Relaxed crystal structures

WRh7 (Fm-3m), relaxed in r2SCAN:
{"group": "Fm-3m", "cell": {"a": 7.633}, "sites": [["W", "4a", 0, 0, 0], ["Rh", "4b", 0.5, 0.5, 0.5], ["Rh", "24d", 0, 0.25, 0.25]]}

WAs2 (C2/m), relaxed in r2SCAN:
{"group": "C2/m", "cell": {"a": 9.076, "b": 3.347, "c": 7.71, "beta": 119.43}, "sites": [["W", "4i", 0.1527, 0, 0.2013], ["As", "4i", 0.1453, 0, 0.5319], ["As", "4i", 0.4035, 0, 0.1069]]}

WCrAs4 (C2/m), relaxed in r2SCAN:
{"group": "C2/m", "cell": {"a": 13.178, "b": 3.396, "c": 9.076, "beta": 96.13}, "sites": [["Cr", "4i", 0.355, 0, 0.1922], ["W", "4i", 0.1533, 0, 0.3067], ["As", "4i", 0.5156, 0, 0.3696], ["As", "4i", 0.9823, 0, 0.128], ["As", "4i", 0.8, 0, 0.396], ["As", "4i", 0.6974, 0, 0.1025]]}

VWAs4 (C2/m), relaxed in OFR2:
{"group": "C2/m", "cell": {"a": 13.138, "b": 3.318, "c": 9.05, "beta": 96.99}, "sites": [["V", "4i", 0.3486, 0, 0.1922], ["W", "4i", 0.1518, 0, 0.3069], ["As", "4i", 0.5131, 0, 0.3683], ["As", "4i", 0.9801, 0, 0.1277], ["As", "4i", 0.8042, 0, 0.397], ["As", "4i", 0.6974, 0, 0.0989]]}

VWAs4 (C2/m), relaxed in r2SCAN:
{"group": "C2/m", "cell": {"a": 13.278, "b": 3.318, "c": 9.1, "beta": 96.71}, "sites": [["V", "4i", 0.3504, 0, 0.1929], ["W", "4i", 0.1513, 0, 0.3061], ["As", "4i", 0.5133, 0, 0.3689], ["As", "4i", 0.9815, 0, 0.1275], ["As", "4i", 0.8018, 0, 0.3966], ["As", "4i", 0.6974, 0, 0.1003]]}

TiWAs4 (C2/m), relaxed in r2SCAN:
{"group": "C2/m", "cell": {"a": 13.467, "b": 3.35, "c": 9.248, "beta": 97.03}, "sites": [["Ti", "4i", 0.3495, 0, 0.1913], ["W", "4i", 0.1533, 0, 0.3084], ["As", "4i", 0.5154, 0, 0.3707], ["As", "4i", 0.9861, 0, 0.1272], ["As", "4i", 0.7995, 0, 0.3991], ["As", "4i", 0.6952, 0, 0.1044]]}

TiWSbAs3 (C2/m), relaxed in r2SCAN:
{"group": "C2/m", "cell": {"a": 13.792, "b": 3.406, "c": 9.618, "beta": 97.36}, "sites": [["Ti", "4i", 0.3405, 0, 0.2029], ["W", "4i", 0.1555, 0, 0.3179], ["As", "4i", 0.5177, 0, 0.3763], ["Sb", "4i", 0.9828, 0, 0.1363], ["As", "4i", 0.7982, 0, 0.4012], ["As", "4i", 0.694, 0, 0.1152]]}

Ti2W3SbAs9 (C2/m), relaxed in r2SCAN:
{"group": "C2/m", "cell": {"a": 13.6, "b": 3.369, "c": 23.574, "beta": 99.55}, "sites": [["Ti", "4i", 0.7025, 0, 0.0842], ["Ti", "4i", 0.2924, 0, 0.2824], ["W", "4i", 0.9115, 0, 0.1321], ["W", "4i", 0.5115, 0, 0.3276], ["W", "4i", 0.89, 0, 0.4795], ["Sb", "4i", 0.0449, 0, 0.0559], ["As", "4i", 0.5604, 0, 0.1557], ["As", "4i", 0.2828, 0, 0.1664], ["As", "4i", 0.3309, 0, 0.0478], ["As", "4i", 0.1591, 0, 0.3504], ["As", "4i", 0.6414, 0, 0.2564], ["As", "4i", 0.883, 0, 0.3639], ["As", "4i", 0.926, 0, 0.2475], ["As", "4i", 0.2422, 0, 0.4524], ["As", "4i", 0.5246, 0, 0.4425]]}

W2Au (Cmme), relaxed in OFR2:
{"group": "Cmme", "cell": {"a": 3.19, "b": 4.455, "c": 13.633}, "sites": [["Au", "4g", 0, 0.25, 0.0888], ["W", "4g", 0, 0.25, 0.7421], ["W", "4g", 0, 0.25, 0.4184]]}

Ti3W2SbAs9 (C2/m), relaxed in r2SCAN:
{"group": "C2/m", "cell": {"a": 13.689, "b": 3.36, "c": 23.656, "beta": 99.63}, "sites": [["Ti", "4i", 0.7026, 0, 0.0831], ["Ti", "4i", 0.2916, 0, 0.2804], ["W", "4i", 0.9111, 0, 0.1311], ["W", "4i", 0.5097, 0, 0.326], ["Ti", "4i", 0.8893, 0, 0.4766], ["Sb", "4i", 0.045, 0, 0.0559], ["As", "4i", 0.5599, 0, 0.1559], ["As", "4i", 0.2829, 0, 0.1654], ["As", "4i", 0.3309, 0, 0.0473], ["As", "4i", 0.1576, 0, 0.3519], ["As", "4i", 0.6404, 0, 0.2566], ["As", "4i", 0.8827, 0, 0.3626], ["As", "4i", 0.9243, 0, 0.2459], ["As", "4i", 0.2399, 0, 0.4528], ["As", "4i", 0.521, 0, 0.4411]]}
